Relaxed structures: V(110) on Ta2O5(100) (B-type pentoxide structure)

The metal film is strained to fit the substrate, and the learned potential PET-MAD placed it. DFT then relaxed the substrate's upper half and the film's two nearest planes, with the rest of the film rigid.

The substrate's slab alone (60 O and 24 Ta atoms), relaxed in r2SCAN+rVV10:
84
Lattice="4.8457 0 0 0 16.5367 0 0 0 30.3348" pbc="T T F"
O 0.146 0.429 5.5
O 4.702 3.185 5.5
O 0.146 5.942 5.5
O 4.702 8.697 5.5
O 0.146 11.454 5.5
O 4.702 14.21 5.5
O 2.558 0.17 6.339
Ta 3.768 1.677 6.302
O 2.29 2.927 6.341
Ta 1.079 4.433 6.303
O 2.558 5.682 6.339
Ta 3.768 7.189 6.302
O 2.29 8.439 6.341
Ta 1.079 9.945 6.303
O 2.558 11.194 6.339
Ta 3.768 12.701 6.302
O 2.29 13.951 6.341
Ta 1.079 15.458 6.303
O 4.359 1.773 8.094
O 0.487 4.529 8.094
O 4.359 7.285 8.094
O 0.487 10.042 8.094
O 4.359 12.797 8.094
O 0.487 15.554 8.094
O 2.145 0.889 9.439
O 2.701 3.645 9.439
O 2.145 6.401 9.439
O 2.701 9.157 9.439
O 2.145 11.913 9.439
O 2.701 14.669 9.439
Ta 3.649 2.117 9.828
Ta 1.196 4.873 9.827
Ta 3.649 7.629 9.828
Ta 1.196 10.385 9.827
Ta 3.649 13.141 9.828
Ta 1.196 15.897 9.827
O 4.495 0.32 10.637
O 0.35 3.076 10.637
O 4.495 5.832 10.637
O 0.35 8.588 10.637
O 4.495 11.344 10.637
O 0.35 14.1 10.637
O 2.773 2.011 11.747
O 2.073 4.767 11.747
O 2.773 7.523 11.747
O 2.073 10.279 11.747
O 2.773 13.035 11.747
O 2.073 15.791 11.747
Ta 3.619 0.215 12.556
Ta 1.227 2.971 12.556
Ta 3.619 5.727 12.556
Ta 1.227 8.483 12.556
Ta 3.619 11.24 12.556
Ta 1.227 13.995 12.556
O 0.277 1.443 12.945
O 4.569 4.199 12.945
O 0.277 6.955 12.945
O 4.569 9.711 12.945
O 0.277 12.467 12.945
O 4.569 15.224 12.945
O 2.909 0.555 14.289
O 1.937 3.311 14.288
O 2.909 6.067 14.289
O 1.937 8.824 14.288
O 2.909 11.58 14.289
O 1.937 14.336 14.288
O 4.713 2.155 16.042
O 0.135 4.912 16.042
O 4.713 7.668 16.042
O 0.135 10.424 16.042
O 4.713 13.18 16.042
O 0.135 15.937 16.042
Ta 3.502 0.65 16.079
Ta 1.345 3.406 16.079
Ta 3.502 6.162 16.079
Ta 1.345 8.918 16.079
Ta 3.502 11.674 16.079
Ta 1.345 14.431 16.079
O 2.28 1.897 16.882
O 2.569 4.653 16.882
O 2.28 7.409 16.882
O 2.569 10.165 16.882
O 2.28 12.921 16.882
O 2.569 15.677 16.882

The strained film alone (52 V atoms), relaxed in r2SCAN+rVV10:
52
Lattice="4.8457 0 0 0 16.5367 0 0 0 30.3348" pbc="T T F"
V 2.852 1.191 19.137
V 0.243 2.463 19.137
V 2.479 3.735 19.137
V 4.716 5.007 19.137
V 2.107 6.279 19.137
V 4.343 7.551 19.137
V 1.734 8.823 19.137
V 3.97 10.096 19.137
V 1.361 11.368 19.137
V 3.598 12.64 19.137
V 0.988 13.912 19.137
V 3.225 15.184 19.137
V 0.616 16.456 19.137
V 4.156 0.555 21.145
V 1.546 1.827 21.145
V 3.783 3.099 21.145
V 1.174 4.372 21.145
V 3.41 5.644 21.145
V 0.801 6.916 21.145
V 3.037 8.188 21.145
V 0.428 9.46 21.145
V 2.665 10.732 21.145
V 0.055 12.004 21.145
V 2.292 13.276 21.145
V 4.528 14.548 21.145
V 1.919 15.82 21.145
V 2.85 1.191 23.24
V 0.241 2.463 23.24
V 2.477 3.736 23.24
V 4.714 5.008 23.24
V 2.105 6.28 23.24
V 4.341 7.552 23.24
V 1.732 8.824 23.24
V 3.968 10.096 23.24
V 1.359 11.368 23.24
V 3.596 12.64 23.24
V 0.986 13.912 23.24
V 3.223 15.184 23.24
V 0.614 16.456 23.24
V 4.155 0.555 25.344
V 1.546 1.827 25.344
V 3.782 3.099 25.344
V 1.173 4.372 25.344
V 3.409 5.644 25.344
V 0.8 6.916 25.344
V 3.037 8.188 25.344
V 0.427 9.46 25.344
V 2.664 10.732 25.344
V 0.055 12.004 25.344
V 2.291 13.276 25.344
V 4.527 14.548 25.344
V 1.918 15.82 25.344
